Relaxed structures from a DFT study of interstitial H near the interface of Al2O3 on GaN(0001)

They can include metastable forms and reference structures, such as a clean host or a free molecule. Learned potentials proposed many of the starting structures, and made any amorphous part.

A periodic cell (Al104Ga150H9N150O158, charge -1), relaxed in HSE06:
571
Lattice="11.037 11.47 0 -11.92 11.47 0 -0.3313 -0.3754 23.6772" pbc="T T T"
N -3.618 5.505 0.045
N 0.799 10.085 0.038
N -4.056 16.974 0.006
N 0.354 21.567 0.035
N 2.521 4.008 0.077
N -0.525 4.792 0.13
N -3.176 13.931 0.084
N 8.299 13.933 0.118
N 2.08 15.479 0.086
N -0.962 16.259 0.098
N 0.335 1.694 0.198
N 4.756 6.266 0.172
N -4.516 8.563 0.156
N 6.966 8.553 0.153
N -7.573 9.37 0.191
N 3.91 9.364 0.189
N 6.102 11.642 0.239
N -5.372 11.653 0.245
N -0.083 13.14 0.151
N 4.305 17.741 0.175
N 1.688 7.063 0.26
N -1.433 7.84 0.295
N -2.324 10.901 0.289
N 9.159 10.897 0.278
N 1.24 18.531 0.263
N -1.866 19.327 0.257
Ga -4.576 15.21 0.64
Ga -8.933 10.633 0.745
Ga 2.55 10.626 0.745
Ga -6.759 12.96 0.67
Ga 4.722 12.954 0.678
Ga -9.761 13.668 0.705
Ga 1.72 13.663 0.704
Ga -1.426 14.466 0.727
Ga 6.911 15.215 0.679
Ga -7.608 15.94 0.747
Ga -1.004 3.014 0.777
Ga 1.226 5.246 0.807
Ga -1.903 6.012 0.807
Ga -4.926 6.76 0.777
Ga 3.49 7.571 0.826
Ga 0.346 8.358 0.838
Ga -5.808 9.841 0.835
Ga 5.675 9.824 0.833
Ga -0.508 11.34 0.799
Ga 3.862 15.944 0.759
Ga 0.765 16.71 0.826
Ga -2.337 17.491 0.769
Ga -5.347 18.211 0.789
Ga 3.034 19.047 0.827
Ga -0.099 19.832 0.831
Ga -0.952 22.812 0.801
Ga -2.793 9.098 0.891
Ga 8.691 9.086 0.879
Ga -3.61 12.23 0.879
Ga 7.862 12.204 0.854
N -1.348 14.386 2.639
N -4.601 15.185 2.588
N 2.11 2.206 2.675
N -0.979 2.98 2.727
N 4.289 4.496 2.708
N 1.222 5.266 2.747
N -4.951 6.795 2.735
N -8.937 10.628 2.708
N 2.548 10.62 2.71
N -0.514 11.358 2.739
N 10.955 11.382 2.742
N -6.747 12.907 2.659
N 4.754 12.913 2.667
N 1.695 13.666 2.671
N 6.952 15.207 2.678
N 3.859 15.964 2.719
N -2.287 17.567 2.682
N -5.361 18.234 2.744
N -1.869 6.023 2.756
N 3.446 7.56 2.761
N 0.359 8.327 2.771
N -2.755 9.104 2.812
N 8.722 9.112 2.801
N -5.828 9.867 2.769
N 5.656 9.851 2.767
N -3.619 12.209 2.8
N 7.849 12.171 2.78
N 0.753 16.725 2.761
N 2.99 19.036 2.762
N -0.077 19.818 2.765
Ga -8.488 12.408 3.343
Ga 3.001 12.405 3.344
Ga -0.07 13.157 3.341
Ga -6.292 14.686 3.313
Ga 5.193 14.69 3.334
Ga 0.353 1.703 3.361
Ga 2.545 3.981 3.362
Ga -0.539 4.757 3.39
Ga -3.641 5.507 3.362
Ga 4.788 6.268 3.357
Ga 1.681 7.043 3.396
Ga -1.421 7.814 3.391
Ga 6.967 8.547 3.404
Ga -4.522 8.579 3.408
Ga -7.609 9.362 3.373
Ga 3.877 9.354 3.374
Ga 0.801 10.108 3.404
Ga -2.304 10.913 3.401
Ga 9.18 10.891 3.399
Ga -5.394 11.679 3.369
Ga 6.072 11.652 3.368
Ga 8.282 13.962 3.372
Ga -3.158 14.081 3.4
Ga 2.085 15.453 3.361
Ga -1.089 16.184 3.407
Ga -3.997 16.892 3.383
Ga 4.316 17.748 3.36
Ga 1.215 18.501 3.394
Ga -1.856 19.293 3.375
Ga 0.359 21.588 3.403
H -2.763 15.689 4.039
N 0.349 1.694 5.32
N 2.541 3.984 5.323
N -0.535 4.749 5.344
N -3.629 5.517 5.315
N 4.751 6.294 5.315
N 1.662 7.042 5.344
N -1.414 7.804 5.342
N -7.614 9.357 5.325
N 3.867 9.357 5.327
N 0.787 10.105 5.349
N 9.186 10.883 5.348
N -5.408 11.643 5.322
N 6.078 11.656 5.319
N -8.495 12.408 5.305
N 2.985 12.406 5.305
N -0.093 13.163 5.31
N 8.3 13.942 5.329
N -6.273 14.696 5.285
N 5.205 14.695 5.295
N 2.108 15.452 5.324
N 4.319 17.761 5.316
N 1.228 18.517 5.346
N -1.857 19.277 5.334
N 0.344 21.578 5.348
N -4.512 8.586 5.352
N 6.964 8.598 5.35
N -2.29 10.868 5.353
N -3.192 13.882 5.392
N -0.939 16.228 5.387
N -4.106 17.02 5.361
Ga 4.323 4.5 5.922
Ga -6.727 12.922 5.944
Ga 4.745 12.92 5.948
Ga -4.497 15.209 5.948
Ga 3.875 15.969 5.926
Ga -0.086 -0.084 5.992
Ga 2.107 2.202 5.973
Ga -0.968 2.963 5.978
Ga 1.227 5.26 5.988
Ga -1.867 6.023 5.966
Ga -4.949 6.796 5.951
Ga 6.517 6.81 5.965
Ga -8.047 7.569 5.951
Ga 3.43 7.567 5.951
Ga 0.345 8.322 5.987
Ga -2.73 9.088 5.974
Ga 8.747 9.087 5.97
Ga -5.848 9.869 5.958
Ga 5.636 9.873 5.957
Ga -8.933 10.631 5.974
Ga 2.546 10.63 5.974
Ga -0.531 11.39 5.989
Ga -3.637 12.126 5.982
Ga 7.849 12.151 5.961
Ga 1.658 13.673 5.97
Ga -1.422 14.436 5.976
Ga 6.966 15.208 5.952
Ga 0.798 16.734 5.998
Ga -2.313 17.482 5.961
Ga -0.099 19.787 5.983
N 2.096 2.201 7.937
N -0.959 2.952 7.941
N -4.064 3.741 7.902
N 4.312 4.512 7.871
N -1.87 6.019 7.918
N -4.938 6.813 7.898
N 6.531 6.825 7.914
N -8.051 7.574 7.904
N 3.423 7.575 7.904
N 0.346 8.312 7.943
N -2.713 9.085 7.928
N -5.849 9.879 7.909
N 5.631 9.886 7.907
N -8.945 10.63 7.925
N 2.533 10.63 7.925
N -11.993 11.376 7.95
N -3.632 12.123 7.94
N 7.852 12.142 7.915
N -6.745 12.921 7.897
N 4.734 12.923 7.897
N 1.656 13.67 7.936
N -4.509 15.21 7.91
N 3.874 15.981 7.873
N -2.312 17.494 7.923
N -0.094 19.783 7.942
N -3.155 20.562 7.924
N 1.217 5.26 7.962
N -0.516 11.374 7.95
N -1.399 14.419 7.95
N 0.786 16.733 7.977
Ga -2.741 2.454 8.537
Ga 2.573 3.979 8.541
Ga -6.711 6.3 8.488
Ga 4.765 6.301 8.493
Ga -4.501 8.617 8.514
Ga 6.977 8.621 8.517
Ga -7.616 9.363 8.539
Ga 3.864 9.365 8.537
Ga -3.184 13.919 8.531
Ga -6.284 14.706 8.503
Ga 5.193 14.706 8.503
Ga 2.132 15.447 8.545
Ga 0.35 1.67 8.627
Ga -0.573 4.748 8.577
Ga -3.636 5.528 8.556
Ga 1.676 7.057 8.574
Ga -1.413 7.787 8.584
Ga -10.688 10.083 8.61
Ga 0.79 10.085 8.61
Ga -2.283 10.875 8.582
Ga 9.195 10.879 8.573
Ga -5.413 11.67 8.56
Ga 6.07 11.675 8.552
Ga -8.496 12.403 8.581
Ga 2.98 12.403 8.58
Ga -0.093 13.14 8.627
Ga -1.014 16.218 8.572
Ga -4.08 17.001 8.55
Ga 1.236 18.528 8.577
Ga -1.855 19.257 8.581
N -6.696 6.32 10.414
N 4.779 6.321 10.418
N -4.49 8.668 10.448
N -6.292 14.727 10.432
N 5.19 14.728 10.43
N -2.738 2.46 10.474
N 2.599 3.978 10.505
N -3.664 5.534 10.519
N -1.408 7.753 10.54
N 6.99 8.674 10.45
N -7.627 9.376 10.482
N 3.854 9.378 10.48
N -2.258 10.884 10.53
N 9.219 10.889 10.523
N -5.438 11.72 10.51
N 6.047 11.722 10.501
N -8.523 12.398 10.539
N 2.958 12.398 10.538
N -3.181 13.927 10.475
N 2.16 15.446 10.509
N -4.108 17.006 10.52
N -1.849 19.226 10.54
N 0.345 1.638 10.626
N -0.603 4.745 10.553
N 1.698 7.03 10.561
N -10.675 10.02 10.577
N 0.805 10.019 10.578
N -0.095 13.106 10.63
N -1.045 16.216 10.554
N 1.257 18.501 10.564
Ga -4.087 3.721 11.048
Ga 1.223 5.218 11.003
Ga -4.529 15.191 11.045
Ga 0.78 16.687 11.001
Ga -1.004 2.931 11.14
Ga 4.376 4.558 11.073
Ga -4.966 6.872 11.066
Ga 6.513 6.875 11.065
Ga -7.988 7.587 11.084
Ga 3.49 7.59 11.083
Ga -2.704 9.109 11.09
Ga 8.776 9.112 11.088
Ga -5.848 9.923 11.061
Ga 5.632 9.927 11.06
Ga -1.448 14.401 11.136
Ga 3.934 16.027 11.072
Ga 2.123 2.217 11.202
Ga -8.939 10.616 11.206
Ga 2.54 10.616 11.205
Ga -3.639 12.145 11.164
Ga 7.841 12.146 11.164
Ga -6.775 12.996 11.168
Ga 4.707 12.993 11.162
Ga 1.681 13.686 11.203
Ga -1.944 6.022 11.27
Ga 0.34 8.238 11.25
Ga -11.987 11.272 11.291
Ga -0.508 11.271 11.293
Ga -2.387 17.492 11.266
Ga -0.102 19.708 11.251
H -3.601 12.106 12.705
H 7.883 12.114 12.704
O 1.091 5.032 12.836
O -4.89 7.387 12.831
O 6.587 7.397 12.83
O 0.654 16.502 12.835
O -7.592 7.506 12.886
O 3.885 7.517 12.885
O -2.4 8.96 12.92
O -6.147 9.99 12.878
O 5.331 10.003 12.876
O -7.131 13.417 12.94
O 4.363 13.401 12.938
O -4.609 14.844 12.872
O 6.872 14.845 12.873
O -7.163 16.25 12.924
O 4.315 16.242 12.923
O -2.84 20.439 12.919
O 1.837 2.462 13.043
O 1.398 13.933 13.045
O -1.087 3.008 13.079
O -2.444 6.137 13.134
O -0.243 10.703 13.091
O -8.919 10.84 13.096
O 2.557 10.841 13.095
O -1.529 14.476 13.079
O -2.887 17.613 13.134
O -0.683 22.181 13.09
O 0.227 7.853 13.163
O -0.213 19.327 13.165
Al -3.334 7.673 13.66
Al -6.322 14.78 13.745
Al 5.157 14.773 13.744
Al -3.775 19.15 13.658
Al 0.508 3.59 13.787
Al -6.18 8.378 13.804
Al 5.299 8.391 13.803
Al 0.065 15.061 13.784
Al -2.758 2.907 13.883
Al 4.032 6.083 13.914
Al 0.835 6.378 13.939
Al -7.311 10.883 13.94
Al 4.165 10.899 13.938
Al -3.201 14.377 13.881
Al 3.586 17.542 13.916
Al 0.392 17.848 13.937
Al -0.907 9.203 14.064
Al -1.346 20.678 14.064
Al -10.348 11.144 14.306
Al 1.128 11.135 14.305
Al -9.08 13.873 14.527
Al 2.39 13.871 14.534
O -3.27 12.804 14.747
O 8.21 12.805 14.749
O -0.292 5.239 14.828
O 2.43 6.203 14.754
O -4.509 8.62 14.849
O 6.971 8.627 14.849
O -0.735 16.708 14.825
O 1.985 17.672 14.759
Al -2.142 5.741 14.914
Al -2.587 17.214 14.913
O -7.224 9.415 14.976
O 4.255 9.428 14.973
O -6.396 11.941 15.007
O 5.087 11.945 15.013
O -7.8 15.054 15.007
O 3.676 15.05 15.005
O -6.392 6.861 15.055
O 5.085 6.873 15.056
O -1.836 7.627 15.103
O -2.277 19.1 15.103
O 0.413 0.79 15.168
O -2.509 4.024 15.179
O 0.708 9.626 15.236
O -2.035 10.248 15.209
O 9.447 10.252 15.211
O -8.886 12.223 15.226
O 2.598 12.221 15.226
O -0.028 12.254 15.164
O -5.268 14.448 15.223
O 6.211 14.45 15.224
O -2.953 15.496 15.175
O 0.268 21.106 15.235
O 1.351 3.148 15.356
Al -1.779 11.973 15.358
Al 9.701 11.978 15.364
O 0.904 14.615 15.357
Al -4.903 12.643 15.582
Al 6.579 12.645 15.586
O -3.952 5.944 15.662
O -4.398 17.416 15.662
Al -3.513 9.638 15.932
Al 7.97 9.641 15.934
Al -4.977 7.324 16.121
Al 6.503 7.33 16.12
Al -4.017 4.224 16.289
Al -4.46 15.693 16.29
Al 2.424 6.491 16.504
O -4.225 11.091 16.542
O 7.26 11.095 16.546
Al -7.425 12.311 16.499
Al 4.057 12.313 16.501
Al 1.975 17.958 16.51
Al 0.624 1.976 16.632
Al -0.162 5.07 16.63
Al 0.179 13.435 16.63
Al -0.61 16.527 16.627
Al -7.413 9.153 16.664
Al 4.07 9.161 16.66
Al -7.574 15.424 16.735
Al 3.905 15.426 16.732
O -1.151 1.447 16.834
O -8.902 8.216 16.84
O 2.586 8.217 16.838
O -1.595 12.906 16.831
O 0.749 6.498 16.892
Al 0.973 9.092 16.889
O 0.305 17.948 16.907
Al 0.532 20.579 16.889
O -1.75 5.829 16.959
Al -1.864 7.612 17.021
O -2.195 17.296 16.952
Al -2.303 19.08 17.023
O -3.511 8.277 17.077
O 7.97 8.279 17.077
O -5.773 12.901 17.197
O 5.71 12.903 17.201
O -6.154 8.051 17.349
O 5.328 8.06 17.348
O -8.106 13.833 17.297
O 3.379 13.835 17.299
O 3.23 5.214 17.409
O -0.713 8.899 17.438
O -5.998 15.984 17.377
O 5.482 15.985 17.374
O 2.797 16.687 17.409
O -1.153 20.373 17.435
O -0.019 3.558 17.505
O -7.503 10.75 17.455
O 3.976 10.754 17.46
O -0.464 15.015 17.5
O -2.971 3.825 17.772
O -3.41 15.288 17.767
Al -1.911 2.466 18.02
Al -2.35 13.93 18.017
Al -4.77 11.831 18.065
Al 6.712 11.832 18.068
O -10.425 12.868 18.118
O 1.051 12.854 18.11
O -9.928 9.86 18.471
O 1.547 9.851 18.473
Al -2.418 5.361 18.698
O -3.421 12.653 18.74
O 8.057 12.66 18.745
Al -2.858 16.827 18.692
O -1.785 7.222 18.999
Al -8.618 13.799 18.988
Al 2.878 13.801 18.993
O -2.223 18.688 18.99
Al -6.411 7.684 19.067
Al 5.066 7.688 19.064
Al -1.21 9.306 19.119
Al -1.648 20.783 19.118
O -5.573 10.797 19.245
O 5.907 10.802 19.248
Al 1.086 11.449 19.203
Al -10.391 11.455 19.204
Al -6.031 16.119 19.209
Al 5.452 16.114 19.203
O 2.127 3.686 19.346
O -0.635 11.019 19.317
O 1.697 15.15 19.336
O -1.077 22.498 19.31
Al 0.306 3.476 19.385
O -0.772 4.967 19.443
Al 2.927 5.325 19.376
O -6.829 6.016 19.418
O 4.642 6.022 19.41
O -7.738 8.818 19.416
O 3.739 8.819 19.419
O -2.801 10.118 19.351
O 8.678 10.127 19.355
Al -7.392 10.656 19.355
Al 4.088 10.656 19.358
Al -0.128 14.937 19.377
O -1.206 16.431 19.43
Al 2.489 16.792 19.375
O -0.92 2.205 19.502
O 1.669 6.647 19.461
O -1.358 13.667 19.497
O 1.239 18.117 19.459
O -8.531 12.072 19.589
O 2.949 12.077 19.597
Al 1.497 19.922 19.65
O -3.942 5.207 19.709
Al 1.937 8.451 19.653
Al -2.063 11.972 19.674
Al 9.415 11.98 19.678
O -7.124 14.756 19.674
O 4.372 14.751 19.683
O -4.383 16.684 19.695
Al -0.202 6.67 19.817
Al -0.636 18.136 19.799
O -4.991 8.107 19.945
O 6.485 8.11 19.941
Al -4.368 9.695 19.873
Al 7.11 9.696 19.873
O 0.107 8.502 20.084
O -0.329 19.97 20.068
O -10.344 11.194 21.132
O 1.139 11.19 21.135
O 0.532 3.639 21.31
O 3.05 5.137 21.303
O -7.51 10.625 21.319
O 3.973 10.622 21.32
O -5.19 13.581 21.323
O 0.101 15.103 21.295
O 2.609 16.603 21.302
O -2.612 12.099 21.398
O 8.871 12.109 21.409
O 6.29 13.578 21.356
O -9.444 8.66 21.467
O 2.037 8.655 21.469
O -8.539 13.754 21.526
O 2.958 13.759 21.546
O -6.115 16.256 21.509
O 5.363 16.254 21.539
O -1.141 17.792 21.535
O -2.517 3.865 21.591
O -0.708 6.322 21.557
O -4.237 9.762 21.64
O 7.244 9.762 21.639
Al -6.686 14.42 21.555
Al 4.797 14.424 21.574
O -2.954 15.334 21.561
Al -4.314 16.61 21.648
Al -3.878 5.137 21.661
O -3.463 6.928 21.73
O -6.656 7.648 21.747
O 4.826 7.646 21.744
O -1.456 9.27 21.745
Al -8.764 11.929 21.677
Al 2.721 11.927 21.68
O -3.897 18.405 21.709
O -1.887 20.752 21.72
Al 0.475 9.597 21.77
Al 0.034 21.073 21.767
Al 2.231 3.648 21.866
Al -0.874 4.526 21.927
Al -4.852 8.076 21.898
Al 6.631 8.071 21.896
Al -3.579 13.612 21.886
Al 7.902 13.613 21.91
Al 1.79 15.118 21.877
Al -1.31 15.994 21.903
Al 4.481 5.899 21.991
Al -7.821 9.01 22.015
Al 3.661 9.006 22.013
Al 4.033 17.371 21.993
Al -1.855 7.534 22.148
Al 8.766 10.486 22.139
Al -2.288 19.009 22.117
Al -2.718 10.488 22.15
H -0.405 12.716 22.811
H -0.019 1.299 22.857
H 1.356 6.716 22.92
H -5.653 11.247 22.904
H 5.807 11.234 22.898
H 0.902 18.171 22.922
N -8.83 11.986 23.649
N -6.679 14.337 23.612
N 2.659 11.98 23.651
N 4.814 14.341 23.657
